Relaxed structures from a DFT study of SiCl4 adsorbed on hydroxylated bixbyite Y2O3(111), with 3.1 bridging OH per nm²

They can include metastable forms and reference structures, such as a clean host or a free molecule. Learned potentials proposed many of the starting structures, and made any amorphous part.

A slab (Cl4H12O78SiY48), relaxed in r2SCAN+rVV10 with the first 49 atoms held:
143
Lattice="14.9658 0 0 -7.4829 12.9608 0 0 0 32" pbc="T T F"
H -1.825 3.313 5.002
H 5.525 9.718 5.001
H -3.696 12.884 5
H 0.259 6.599 5.153
H -1.896 9.438 5.152
H 1.629 9.884 5.155
O -1.912 3.443 5.949
O 5.454 9.578 5.948
O -3.539 12.895 5.947
O 0.044 6.606 6.089
O -1.782 9.615 6.089
O 1.737 9.692 6.09
O 3.625 6.319 6.573
O -3.821 6.657 6.573
O 0.195 12.936 6.573
O 10.947 0.073 6.771
O 9.253 3.142 6.771
O 2.075 3.438 6.77
O 5.58 3.372 6.772
O 7.615 6.438 6.772
O 9.425 9.44 6.77
Y -1.958 5.545 7.085
Y 3.656 8.487 7.086
Y -1.699 11.879 7.085
Y 3.739 2.058 7.239
Y 7.326 2.067 7.162
Y 11.31 2.204 7.24
Y 9.509 5.306 7.162
Y 5.612 5.577 7.162
Y 7.397 8.688 7.24
Y 1.765 5.472 7.426
Y -0.001 8.637 7.362
Y -3.624 8.691 7.426
Y 1.857 11.748 7.427
Y 0.221 2.395 7.503
Y -5.519 11.567 7.505
Y 5.295 11.95 7.504
O 1.839 0.818 7.775
O 13.335 1.179 7.775
O 7.274 10.954 7.776
O 5.481 0.798 8.087
O 11.531 4.343 8.086
O -0.264 4.528 8.118
O 5.435 7.81 8.087
O 3.69 10.464 8.118
O -3.429 10.92 8.118
O -1.657 7.545 8.301
O 1.773 7.75 8.301
O -0.12 10.617 8.302
O 7.574 2.32 9.302
O 5.713 5.249 9.307
O 9.18 5.43 9.319
O 11.029 1.933 9.474
O 3.642 2.444 9.469
O 7.778 8.583 9.486
O 2.045 5.156 9.634
O 1.999 12.143 9.64
O 0.23 2.149 9.728
O -4.047 8.61 9.658
O -5.739 11.681 9.746
O 5.514 12.074 9.738
Y 2.105 0.949 10.112
Y 13.097 1.348 10.11
Y 7.264 10.655 10.124
Y 5.624 1.34 10.184
Y 10.991 4.202 10.192
Y 5.838 7.413 10.195
Y 0.011 4.319 10.322
Y -3.725 10.798 10.317
Y 3.732 10.799 10.309
Y 7.487 4.325 10.362
Y 9.133 1.215 10.474
Y 3.973 4.439 10.475
Y 1.875 7.291 10.528
Y 9.327 7.313 10.542
Y -2.1 7.687 10.538
Y 0.227 10.931 10.537
O -0.219 6.481 10.906
O 1.984 9.519 10.91
O -1.746 9.903 10.911
O 4.032 0.022 10.995
O 12.929 3.484 11.004
O 5.5 9.463 11.025
O 7.194 0.053 11.178
O 11.285 6.224 11.223
O 3.936 6.702 11.165
O 5.785 3.226 11.372
O 9.277 3.379 11.37
O 7.394 6.337 11.416
O 13.21 0.866 12.329
O 1.638 1.105 12.332
O 7.626 10.873 12.437
O 0.271 4.117 12.528
O -4.035 10.657 12.521
O 3.793 11.116 12.526
O 9.545 0.819 12.566
O 3.412 4.279 12.558
O 9.345 7.883 12.701
O -1.816 7.79 12.828
O 1.647 7.471 12.853
O 0.213 10.629 12.851
Y 2.178 9.642 13.147
Y -1.75 3.152 13.213
Y -0.19 6.231 13.15
Y 5.56 9.943 13.197
Y -1.955 10.005 13.169
Y -3.828 12.94 13.22
Y -7.469 12.951 13.302
Y 3.66 6.41 13.399
Y -3.704 6.587 13.438
Y 0.104 12.896 13.421
Y 9.367 3.018 13.519
Y 5.461 3.324 13.519
Y 11.333 0.154 13.58
Y 1.948 3.078 13.573
Y 7.693 6.48 13.607
Y -5.653 9.819 13.646
O 9.423 5.227 13.821
O 5.708 5.49 13.779
O 4.075 8.553 13.821
O 7.354 2.183 13.89
O -2.066 5.2 13.865
O -1.924 12.144 13.851
O 3.823 1.987 14.072
O 11.366 2.308 14.075
O -0.05 2.017 14.548
O 5.678 11.938 14.483
O -5.582 12.069 14.486
O -3.719 8.81 14.623
O 1.871 5.219 14.674
O 7.351 8.723 14.678
O 2.036 11.969 14.671
H 5.978 11.697 15.377
H -5.696 12.071 15.444
H -0.258 1.993 15.486
H 1.806 5.346 15.624
H -3.726 8.795 15.586
H 2.001 11.83 15.622
Si 7.335 8.611 16.305
Cl 7.316 6.375 16.395
Cl 7.504 10.945 16.64
Cl 9.231 8.561 17.237
Cl 5.521 8.704 17.294

A slab (Cl4H12O78SiY48), relaxed in r2SCAN+rVV10 with the first 49 atoms held:
143
Lattice="14.9658 0 0 -7.4829 12.9608 0 0 0 32" pbc="T T F"
H -1.825 3.313 5.002
H 5.525 9.718 5.001
H -3.696 12.884 5
H 0.259 6.599 5.153
H -1.896 9.438 5.152
H 1.629 9.884 5.155
O -1.912 3.443 5.949
O 5.454 9.578 5.948
O -3.539 12.895 5.947
O 0.044 6.606 6.089
O -1.782 9.615 6.089
O 1.737 9.692 6.09
O 3.625 6.319 6.573
O -3.821 6.657 6.573
O 0.195 12.936 6.573
O 10.947 0.073 6.771
O 9.253 3.142 6.771
O 2.075 3.438 6.77
O 5.58 3.372 6.772
O 7.615 6.438 6.772
O 9.425 9.44 6.77
Y -1.958 5.545 7.085
Y 3.656 8.487 7.086
Y -1.699 11.879 7.085
Y 3.739 2.058 7.239
Y 7.326 2.067 7.162
Y 11.31 2.204 7.24
Y 9.509 5.306 7.162
Y 5.612 5.577 7.162
Y 7.397 8.688 7.24
Y 1.765 5.472 7.426
Y -0.001 8.637 7.362
Y -3.624 8.691 7.426
Y 1.857 11.748 7.427
Y 0.221 2.395 7.503
Y -5.519 11.567 7.505
Y 5.295 11.95 7.504
O 1.839 0.818 7.775
O 13.335 1.179 7.775
O 7.274 10.954 7.776
O 5.481 0.798 8.087
O 11.531 4.343 8.086
O -0.264 4.528 8.118
O 5.435 7.81 8.087
O 3.69 10.464 8.118
O -3.429 10.92 8.118
O -1.657 7.545 8.301
O 1.773 7.75 8.301
O -0.12 10.617 8.302
O 7.567 2.318 9.299
O 5.7 5.24 9.305
O 9.165 5.386 9.299
O 11.033 1.924 9.473
O 3.635 2.443 9.475
O 7.773 8.585 9.477
O -4.046 8.609 9.638
O 1.999 12.149 9.641
O 0.233 2.164 9.74
O 2.058 5.17 9.65
O -5.743 11.679 9.742
O 5.489 12.07 9.744
Y 2.096 0.944 10.112
Y 13.099 1.347 10.114
Y 7.252 10.669 10.088
Y 5.61 1.338 10.185
Y 10.993 4.185 10.184
Y 5.852 7.411 10.185
Y -3.73 10.776 10.345
Y 3.697 10.79 10.345
Y 7.486 4.306 10.352
Y 0.009 4.355 10.352
Y 9.13 1.219 10.473
Y 3.98 4.432 10.469
Y 9.352 7.285 10.474
Y -2.107 7.681 10.533
Y 0.199 10.957 10.511
Y 1.902 7.308 10.553
O 1.931 9.53 10.936
O -1.75 9.904 10.919
O 4.017 0.015 11.011
O 12.937 3.475 11.013
O -0.181 6.534 10.954
O 5.482 9.452 11.022
O 7.185 0.095 11.164
O 11.294 6.174 11.16
O 3.992 6.688 11.234
O 5.778 3.226 11.39
O 9.271 3.383 11.384
O 7.395 6.316 11.373
O 13.177 0.841 12.343
O 1.631 1.106 12.348
O 7.577 10.982 12.362
O 9.55 0.817 12.562
O 0.281 4.159 12.553
O 3.427 4.268 12.58
O 9.461 7.824 12.574
O -4.046 10.629 12.558
O 3.743 11.015 12.607
O 1.805 7.469 12.849
O -1.932 7.782 12.762
O 0.191 10.736 12.756
Y 5.716 9.951 13.15
Y -1.748 3.191 13.218
Y -0.212 6.359 13.238
Y 1.983 9.693 13.229
Y -1.908 9.97 13.216
Y -3.862 12.873 13.219
Y -0.001 0.021 13.303
Y 3.628 6.258 13.421
Y -3.742 6.572 13.411
Y 0.074 12.928 13.409
Y 9.372 3.043 13.536
Y 5.466 3.291 13.542
Y 7.651 6.54 13.511
Y 11.307 0.135 13.574
Y 1.926 3.063 13.581
Y 9.203 9.692 13.585
O 7.359 2.2 13.914
O -2.048 5.22 13.866
O 9.387 5.239 13.901
O 5.704 5.478 13.894
O -1.943 12.145 13.856
O 7.219 8.639 14.005
O 3.81 1.957 14.075
O 11.367 2.299 14.085
O 4.038 8.691 14.477
O 5.75 11.92 14.548
O -0.051 2.034 14.566
O -5.712 11.963 14.56
O 1.897 5.167 14.685
O -3.994 8.638 14.719
O 1.969 12.003 14.657
Cl -0.088 8.641 15.109
H -0.288 2.056 15.497
H 5.84 11.654 15.469
H -5.588 12.142 15.496
H 1.829 5.402 15.614
H -3.703 8.663 15.634
H 1.877 11.762 15.582
Si 4.166 8.637 16.06
Cl 4.095 6.69 16.703
Cl 5.888 9.445 16.824
Cl 2.665 9.637 17.013
